Relaxed structures from a DFT study of a free-standing (001) film of 6 cation layers cut from polar orthorhombic (Pca21) ZrO2; polar axis c, bare, faces named by its polarization as cut

They can include metastable forms, forms that only their symmetry keeps from distorting, and reference structures, such as a clean host or a free molecule. Many lattices were held, and may come from another functional. Learned potentials proposed many of the starting structures, and made any amorphous part.

A film (24 O and 12 Zr atoms), relaxed in r2SCAN+rVV10:
36
Lattice="5.0622 0 0 0 5.2732 0 0 0 28.6" pbc="T T F"
O 4.676 1.837 6.98
O 0.375 4.473 6.981
Zr 0.922 0.806 8.017
Zr 4.129 3.443 8.017
O 2.47 2.11 8.83
O 2.581 4.747 8.831
O 0.01 2.251 9.475
O 5.042 4.888 9.475
Zr 3.55 0.88 10.292
Zr 1.502 3.517 10.292
O 2.934 2.6 11.365
O 2.118 5.236 11.366
O 4.636 0.837 12.074
O 0.415 3.474 12.073
Zr 4.008 2.569 13.143
Zr 1.045 5.206 13.143
O 2.496 1.217 14.04
O 2.556 3.854 14.04
O 0.025 1.335 14.559
O 5.027 3.971 14.559
Zr 1.477 2.619 15.456
Zr 3.576 5.255 15.456
O 2.948 1.715 16.524
O 2.105 4.351 16.525
O 0.404 2.588 17.233
O 4.648 5.224 17.234
Zr 4.034 1.671 18.307
Zr 1.019 4.307 18.307
O 2.511 0.3 19.124
O 2.542 2.937 19.124
O 0.051 0.441 19.769
O 5.002 3.077 19.768
Zr 1.599 1.745 20.582
Zr 3.454 4.382 20.582
O 2.904 0.712 21.62
O 2.149 3.349 21.619

A film (24 O and 12 Zr atoms), relaxed in r2SCAN+rVV10:
36
Lattice="5.0622 0 0 0 5.2732 0 0 0 29.1" pbc="T T F"
O 2.257 0.858 6.989
O 4.788 3.494 6.989
Zr 3.467 2.142 7.872
Zr 0.936 4.779 7.872
O 4.91 1.006 8.738
O 2.379 3.642 8.738
O 2.58 1.284 9.699
O 0.049 3.92 9.699
Zr 4.058 0.167 10.613
Zr 1.527 2.803 10.613
O 0.198 1.509 11.548
O 2.729 4.145 11.548
O 2.716 1.541 12.262
O 0.185 4.178 12.262
Zr 1.473 0.247 13.207
Zr 4.004 2.883 13.207
O 0.055 1.404 14.167
O 2.586 4.041 14.167
O 2.476 1.233 14.932
O 5.007 3.869 14.932
Zr 1.058 2.39 15.892
Zr 3.589 5.027 15.892
O 4.875 1.098 16.838
O 2.344 3.734 16.838
O 2.331 1.131 17.553
O 4.862 3.768 17.553
Zr 3.534 2.473 18.487
Zr 1.002 5.11 18.487
O 5.011 1.356 19.401
O 2.48 3.993 19.401
O 2.68 1.634 20.362
O 0.149 4.27 20.362
Zr 4.123 0.497 21.228
Zr 1.592 3.133 21.228
O 0.271 1.782 22.111
O 2.802 4.418 22.111

A film (24 O and 12 Zr atoms), relaxed in r2SCAN+rVV10:
36
Lattice="5.0622 0 0 0 5.2732 0 0 0 29.1" pbc="T T F"
O 2.693 1.693 6.996
O 0.162 4.33 6.996
Zr 1.484 0.407 7.879
Zr 4.015 3.043 7.879
O 0.042 1.544 8.743
O 2.573 4.18 8.743
O 2.376 1.266 9.708
O 4.908 3.903 9.708
Zr 0.895 2.391 10.617
Zr 3.426 5.027 10.617
O 4.783 1.019 11.55
O 2.252 3.655 11.55
O 2.3 0.921 12.283
O 4.831 3.558 12.283
Zr 3.625 2.142 13.236
Zr 1.094 4.778 13.236
O 4.974 0.935 14.198
O 2.443 3.572 14.198
O 2.521 1.052 14.916
O 5.052 3.689 14.917
Zr 1.378 2.482 15.883
Zr 3.909 5.119 15.883
O 0.063 1.176 16.838
O 2.594 3.812 16.838
O 2.594 1.233 17.542
O 0.063 3.87 17.543
Zr 3.811 2.562 18.48
Zr 1.28 5.198 18.48
O 0.229 1.449 19.395
O 2.76 4.086 19.395
O 2.958 1.724 20.354
O 0.427 4.361 20.354
Zr 4.4 0.587 21.22
Zr 1.869 3.223 21.22
O 0.548 1.872 22.104
O 3.079 4.508 22.104
